Relaxed structures: AgInI4

In AgInI4, every Ag atom was replaced by Na or Au. Each began in the structure of AgInI4, and the atoms and the lattice relaxed within its symmetry.

AgInI4 (I-4), relaxed in PBEsol (VASP):
{"group": "I-4", "cell": {"a": 6.324, "c": 12.081}, "sites": [["Ag", "2a", 0, 0, 0], ["I", "8g", 0.2326, 0.7628, 0.3785], ["In", "2d", 0, 0.5, 0.75]]}

AgInI4 (I-4), relaxed in r2SCAN (VASP):
{"group": "I-4", "cell": {"a": 6.5, "c": 12.267}, "sites": [["Ag", "2a", 0, 0, 0], ["I", "8g", 0.2351, 0.2413, 0.6237], ["In", "2d", 0, 0.5, 0.75]]}

AgInI4 (I-4), relaxed in SCAN+rVV10 (VASP):
{"group": "I-4", "cell": {"a": 6.288, "c": 12.196}, "sites": [["Ag", "2a", 0, 0, 0], ["I", "8g", 0.2284, 0.7618, 0.376], ["In", "2d", 0, 0.5, 0.75]]}

AgInI4 (I-4), relaxed in PBEsol+D3 (SIESTA):
{"group": "I-4", "cell": {"a": 6.16, "c": 11.626}, "sites": [["Ag", "2a", 0, 0, 0], ["I", "8g", 0.2102, 0.7591, 0.3769], ["In", "2d", 0, 0.5, 0.75]]}

NaInI4 (I-4), relaxed in HSE06 (VASP):
{"group": "I-4", "cell": {"a": 7.414, "c": 11.608}, "sites": [["I", "8g", 0.1999, 0.2687, 0.6182], ["In", "2d", 0, 0.5, 0.75], ["Na", "2a", 0, 0, 0]]}

NaInI4 (I-4), relaxed in SCAN+rVV10 (VASP):
{"group": "I-4", "cell": {"a": 6.949, "c": 11.272}, "sites": [["I", "8g", 0.2077, 0.2385, 0.6213], ["In", "2d", 0, 0.5, 0.75], ["Na", "2a", 0, 0, 0]]}

AuInI4 (I-4), relaxed in PBEsol (VASP):
{"group": "I-4", "cell": {"a": 6.225, "c": 12.132}, "sites": [["Au", "2a", 0, 0, 0], ["I", "8g", 0.2291, 0.7577, 0.3785], ["In", "2d", 0, 0.5, 0.75]]}

AuInI4 (I-4), relaxed in r2SCAN (VASP):
{"group": "I-4", "cell": {"a": 6.403, "c": 12.259}, "sites": [["Au", "2a", 0, 0, 0], ["I", "8g", 0.2389, 0.7588, 0.3768], ["In", "2d", 0, 0.5, 0.75]]}

AuInI4 (I-4), relaxed in SCAN+rVV10 (VASP):
{"group": "I-4", "cell": {"a": 6.193, "c": 12.145}, "sites": [["Au", "2a", 0, 0, 0], ["I", "8g", 0.2273, 0.7546, 0.3773], ["In", "2d", 0, 0.5, 0.75]]}

AuInI4 (I-4), relaxed in PBEsol+D3 (SIESTA):
{"group": "I-4", "cell": {"a": 6.104, "c": 11.654}, "sites": [["Au", "2a", 0, 0, 0], ["I", "8g", 0.2071, 0.7572, 0.3768], ["In", "2d", 0, 0.5, 0.75]]}

AuInI4 (I-4), held on the lattice of AgInI4, relaxed in HSE06 (VASP):
{"group": "I-4", "cell": {"a": 6.773, "c": 12.186}, "sites": [["Au", "2a", 0, 0, 0], ["I", "8g", 0.2346, 0.7396, 0.8769], ["In", "2d", 0, 0.5, 0.75]]}

AuInI4 (I-4), held on the lattice of AgInI4, relaxed in PBEsol (VASP):
{"group": "I-4", "cell": {"a": 6.324, "c": 12.081}, "sites": [["Au", "2a", 0, 0, 0], ["I", "8g", 0.2354, 0.7582, 0.3788], ["In", "2d", 0, 0.5, 0.75]]}

AuInI4 (I-4), held on the lattice of AgInI4, relaxed in r2SCAN (VASP):
{"group": "I-4", "cell": {"a": 6.503, "c": 12.263}, "sites": [["Au", "2a", 0, 0, 0], ["I", "8g", 0.2406, 0.2457, 0.6229], ["In", "2d", 0, 0.5, 0.75]]}

AuInI4 (I-4), held on the lattice of AgInI4, relaxed in SCAN+rVV10 (VASP):
{"group": "I-4", "cell": {"a": 6.288, "c": 12.193}, "sites": [["Au", "2a", 0, 0, 0], ["I", "8g", 0.2342, 0.7554, 0.3776], ["In", "2d", 0, 0.5, 0.75]]}

AuInI4 (I-4), held on the lattice of AgInI4, relaxed in PBEsol+D3 (SIESTA):
{"group": "I-4", "cell": {"a": 6.16, "c": 11.628}, "sites": [["Au", "2a", 0, 0, 0], ["I", "8g", 0.2102, 0.7578, 0.3769], ["In", "2d", 0, 0.5, 0.75]]}
